Relaxed surfaces of Sr5Si2O8H2 (P21/c)

Miller indices refer to the conventional cell with roughly a = 9.4 Å, b = 5.2 Å, c = 12.1 Å, beta = 108.8°. A slab's termination, or an adsorbate's site, needn't be the most stable one. Unless it was free, the lattice is the bulk crystal's, which may come from another functional.

A (001) slab (8 H, 32 O, 8 Si and 20 Sr atoms), relaxed in r2SCAN with the first 30 atoms held:
68
Lattice="9.3371 0 0 0 10.4315 0 0 0 27.0453" pbc="T T F"
O 4.85 1.004 11.544
O 4.85 6.22 11.544
Sr 7.089 5.192 11.573
Sr 7.089 10.408 11.573
Si 3.353 0.361 11.805
O 3.366 3.947 11.771
Si 3.353 5.577 11.805
O 3.366 9.163 11.771
Sr 1.2 2.671 12.103
Sr 1.2 7.887 12.103
H 8.523 1.487 12.813
H 8.523 6.703 12.813
O 2.814 0.972 13.241
O 2.814 6.188 13.241
Sr 4.669 2.608 13.523
Sr 4.669 7.824 13.523
O 6.523 4.244 13.805
O 6.523 9.46 13.805
H 0.814 3.729 14.232
H 0.814 8.945 14.232
Sr 8.137 2.544 14.943
Sr 8.137 7.76 14.943
Si 5.984 4.854 15.24
Si 5.984 10.07 15.24
O 5.971 1.268 15.274
O 5.971 6.484 15.274
Sr 2.248 0.023 15.472
O 4.487 4.212 15.502
Sr 2.248 5.239 15.472
O 4.487 9.428 15.502
Sr 6.642 10.27 7.876
O 8.558 3.198 8.04
O 8.642 9.064 8.096
H 4.266 9.789 8.12
H 2.311 3.178 8.464
Sr 0.631 0.613 9.014
Sr 0.656 4.983 8.958
Si 7.784 2.928 9.424
O 7.589 1.281 9.527
Si 8.275 8.324 9.528
O 6.355 3.645 9.728
O 8.552 6.751 9.711
O 6.642 8.679 9.745
Sr 4.203 2.663 9.799
Sr 4.31 7.908 9.842
O 2.377 0.992 10.645
O 8.834 3.51 10.596
O 2.432 6.195 10.582
O 9.112 9.228 10.634
O 0.503 1.706 16.449
O 6.96 4.224 16.401
O 0.225 6.42 16.411
O 6.905 9.452 16.464
Sr 5.134 2.552 17.247
Sr 5.027 7.739 17.204
O 2.982 1.57 17.317
O 2.696 6.969 17.3
O 0.785 8.897 17.334
O 1.749 3.935 17.518
Si 1.062 7.323 17.518
Si 1.554 2.288 17.621
Sr 8.706 4.603 18.032
Sr 8.681 0.233 18.088
H 7.026 2.038 18.581
H 5.072 5.859 18.925
O 0.695 6.583 18.949
O 0.779 2.018 19.005
Sr 2.695 5.377 19.17

A (001) slab (4 H, 16 O, 4 Si and 10 Sr atoms), relaxed in r2SCAN with the first 15 atoms held:
34
Lattice="5.2158 0 0 0 9.3371 0 0 0 26.7632" pbc="T T F"
O 4.212 4.85 11.544
Sr 0.023 7.089 11.573
O 1.268 3.366 11.771
Si 4.854 3.353 11.805
Sr 2.544 1.2 12.103
H 3.729 8.523 12.813
O 4.244 2.814 13.241
Sr 2.608 4.669 13.523
O 0.972 6.523 13.805
H 1.487 0.814 14.232
Sr 2.671 8.137 14.943
Si 0.361 5.984 15.24
O 3.947 5.971 15.274
Sr 5.192 2.248 15.472
O 1.004 4.487 15.502
Sr 5.213 6.721 7.682
O 1.484 8.475 7.864
H 1.254 2.866 8.259
Sr 0.004 0.887 8.984
O 3.839 7.995 9.194
Si 2.203 7.998 9.262
O 1.607 6.46 9.517
Sr 2.499 4.183 9.86
O 1.577 8.974 10.421
O 4.223 2.413 10.584
O 3.85 0.338 16.246
O 1.019 6.937 16.392
O 1.38 0.98 17.014
O 3.33 2.817 16.986
Si 2.944 1.252 17.316
Sr 2.655 5.056 17.296
Sr 0.046 8.668 18.079
H 3.862 6.656 18.604
O 3.391 0.721 18.771

A (100) slab (8 H, 32 O, 8 Si and 20 Sr atoms), relaxed in r2SCAN:
68
Lattice="5.2158 0 0 0 12.2903 0 0 0 31.7274" pbc="T T F"
H 1.452 2.993 7.703
H 1.156 9.138 7.703
Sr 0.089 4.942 7.825
Sr 2.518 11.087 7.825
O 4.122 0.5 8.37
O 3.702 6.645 8.37
O 3.686 4.344 9.588
O 1.386 5.851 9.639
Si 3.024 5.877 9.636
O 4.138 10.489 9.588
O 1.222 11.996 9.639
Si 4.8 12.022 9.636
Sr 2.631 2.073 9.684
Sr 5.192 8.218 9.684
O 4.203 0.451 10.996
O 3.62 6.596 10.996
Sr 0.007 4.704 11.508
Sr 2.601 10.85 11.508
O 1.63 2.754 11.883
O 0.978 8.899 11.883
Sr 0.026 1.154 13.1
Sr 2.582 7.299 13.1
Si 2.265 3.455 13.236
Si 0.343 9.6 13.236
O 3.894 3.414 13.257
O 1.665 4.99 13.314
O 3.929 9.559 13.257
O 0.943 11.135 13.314
O 1.593 2.669 14.523
O 1.015 8.814 14.523
H 3.704 0.401 14.822
H 4.12 6.546 14.822
Sr 5.177 4.418 15.201
Sr 2.646 10.563 15.201
Sr 2.569 1.728 16.526
Sr 0.039 7.873 16.526
H 1.096 5.744 16.906
H 1.512 11.889 16.906
O 4.201 3.476 17.204
O 3.622 9.621 17.204
O 4.273 1.155 18.413
O 3.551 7.3 18.413
O 1.287 2.731 18.47
Si 4.873 2.691 18.492
Si 2.951 8.836 18.492
O 1.321 8.876 18.47
Sr 2.634 4.991 18.627
Sr 5.189 11.136 18.627
O 4.238 3.391 19.844
O 3.586 9.536 19.844
Sr 2.614 1.441 20.219
Sr 5.209 7.586 20.219
O 1.596 5.694 20.732
O 1.012 11.839 20.732
Sr 0.023 4.072 22.043
Sr 2.585 10.217 22.043
Si 0.416 0.269 22.092
O 3.993 0.294 22.088
O 1.078 1.802 22.139
Si 2.192 6.414 22.092
O 3.83 6.439 22.088
O 1.53 7.947 22.139
O 1.514 5.645 23.357
O 1.094 11.79 23.357
Sr 2.697 1.203 23.902
Sr 5.126 7.348 23.902
H 4.06 3.152 24.025
H 3.764 9.297 24.025

A (10-2) slab (8 H, 32 O, 8 Si and 20 Sr atoms), relaxed in r2SCAN:
68
Lattice="5.2158 0 0 0 18.789 0 0 0 26.8702" pbc="T T F"
H 3.992 3.073 7.553
H 3.832 12.468 7.553
Sr 2.686 5.004 8.047
Sr 5.138 14.399 8.047
O 1.11 6.581 8.867
O 1.498 15.976 8.867
Sr 0.013 1.938 9.396
Sr 2.595 11.332 9.396
O 3.676 0.085 9.626
O 4.148 9.479 9.626
O 1.067 4.134 9.714
O 1.54 13.529 9.714
Si 0.413 5.644 10.006
O 3.991 5.607 9.955
Si 2.195 15.039 10.006
O 3.832 15.001 9.955
Sr 2.58 7.835 10.481
Sr 0.028 17.229 10.481
Si 3.013 0.527 11.047
O 1.377 0.566 11.048
Si 4.81 9.921 11.047
O 1.23 9.961 11.048
O 3.694 2.013 11.357
O 4.13 11.407 11.357
O 0.979 6.115 11.475
O 1.629 15.51 11.475
Sr 2.673 4.158 11.632
Sr 5.151 13.552 11.632
O 4.214 8.904 12.209
O 3.61 18.298 12.209
Sr 0.001 1.15 13.291
Sr 2.607 10.544 13.291
H 1.499 3.03 13.397
H 1.108 12.424 13.397
H 3.716 5.238 13.473
H 4.107 14.633 13.473
Sr 5.214 7.119 13.579
Sr 2.609 16.513 13.579
O 1.606 8.759 14.661
O 1.002 18.153 14.661
Sr 2.543 4.111 15.238
Sr 0.065 13.505 15.238
O 4.237 2.153 15.395
O 3.587 11.547 15.395
O 1.522 6.255 15.513
O 1.086 15.65 15.513
Si 2.202 7.741 15.823
O 3.838 7.702 15.822
Si 0.405 17.136 15.823
O 3.985 17.097 15.822
Sr 2.636 0.433 16.389
Sr 5.188 9.828 16.389
Si 4.803 2.624 16.864
O 1.225 2.661 16.915
Si 3.021 12.018 16.864
O 1.383 12.056 16.915
O 4.148 4.134 17.156
O 1.54 8.184 17.244
O 3.675 13.528 17.156
O 1.068 17.578 17.244
Sr 5.203 6.33 17.474
Sr 2.621 15.725 17.474
O 4.105 1.687 18.003
O 3.718 11.081 18.003
Sr 2.53 3.264 18.823
Sr 0.078 12.658 18.823
H 1.224 5.195 19.317
H 1.384 14.589 19.317

A (10-3) slab (12 H, 48 O, 12 Si and 30 Sr atoms), relaxed in r2SCAN with the first 44 atoms held:
102
Lattice="5.2158 0 0 0 26.75 0 0 0 29.283" pbc="T T F"
O 1.021 20.762 12.045
O 1.636 13.115 12.146
Sr 0.023 4.405 12.369
O 1.339 16.843 12.603
Si 2.969 16.839 12.566
O 3.947 22.144 12.616
Si 0.361 22.147 12.652
Sr 2.631 7.831 12.849
O 4.244 25.872 13.072
O 3.629 18.224 13.173
H 1.121 9.662 13.341
Sr 2.544 1.07 13.394
O 3.612 15.605 13.453
Sr 2.608 24.079 13.625
O 1.604 5.803 13.797
H 4.095 11.746 13.909
Sr 2.671 20.339 13.857
O 1.587 3.184 14.077
O 0.972 22.287 14.179
Sr 2.585 13.577 14.402
O 3.876 4.566 14.648
O 1.268 26.015 14.635
Si 4.854 26.011 14.599
Si 2.246 4.57 14.684
Sr 5.192 17.003 14.881
O 3.58 8.294 15.104
O 4.195 0.646 15.206
Sr 0.064 10.242 15.426
H 1.487 18.834 15.374
O 4.212 24.777 15.486
Sr 0 6.501 15.658
O 1.004 14.975 15.83
Sr 5.152 2.761 15.889
H 3.729 20.918 15.942
O 1.021 12.356 16.11
O 1.636 4.709 16.211
Sr 0.023 22.749 16.434
Si 2.969 8.433 16.631
O 1.339 8.437 16.667
Si 0.361 13.742 16.717
O 3.947 13.738 16.68
Sr 2.631 26.175 16.914
O 4.244 17.466 17.137
O 3.629 9.818 17.238
H 3.809 10.853 7.695
O 1.67 3.578 8.41
Sr 5.155 12.612 8.556
O 4.175 7.44 9.095
Sr 2.599 9.296 9.23
O 0.399 1.444 9.437
Sr 3.172 1.897 9.431
Si 0.706 3.078 9.606
Sr 2.767 5.479 9.593
O 1.482 14.036 9.673
O 4.528 3.863 9.836
H 3.968 20.181 9.804
O 1.57 11.465 10.04
O 3.836 12.895 10.548
Si 4.846 7.642 10.566
O 1.266 7.651 10.571
Si 2.197 12.906 10.61
Sr 2.62 21.947 10.593
H 2.691 26.298 10.643
O 1.659 3.274 10.945
Sr 0.078 26.365 11.003
O 4.179 9.07 11.12
O 3.623 16.754 11.069
Sr 5.199 18.567 11.291
Sr 5.202 14.925 11.508
O 4.245 6.48 11.568
O 0.994 23.357 11.72
Sr 5.144 11.108 11.868
H 4.422 1.719 12.017
H 1.814 2.111 17.266
Sr 2.536 19.472 17.415
O 3.602 7.223 17.563
O 1.637 24.1 17.715
Sr 2.594 15.655 17.775
Sr 2.591 12.013 17.992
O 1.015 13.826 18.214
O 1.571 21.511 18.163
O 4.267 0.557 18.338
Sr 2.685 4.215 18.28
H 0.083 4.283 18.64
Sr 0.012 8.633 18.69
O 1.228 17.685 18.735
Si 4.805 17.675 18.673
Si 2.238 22.939 18.717
O 3.874 22.929 18.712
O 4.178 19.115 19.243
O 1.92 26.718 19.447
H 1.36 10.399 19.479
O 4.09 16.545 19.61
Si 3.314 0.753 19.677
Sr 0.159 25.101 19.69
O 3.007 2.386 19.846
Sr 0.564 1.933 19.852
Sr 5.207 21.285 20.053
O 1.567 23.141 20.188
Sr 2.547 17.968 20.727
O 4.278 0.253 20.873
H 1.201 19.727 21.588
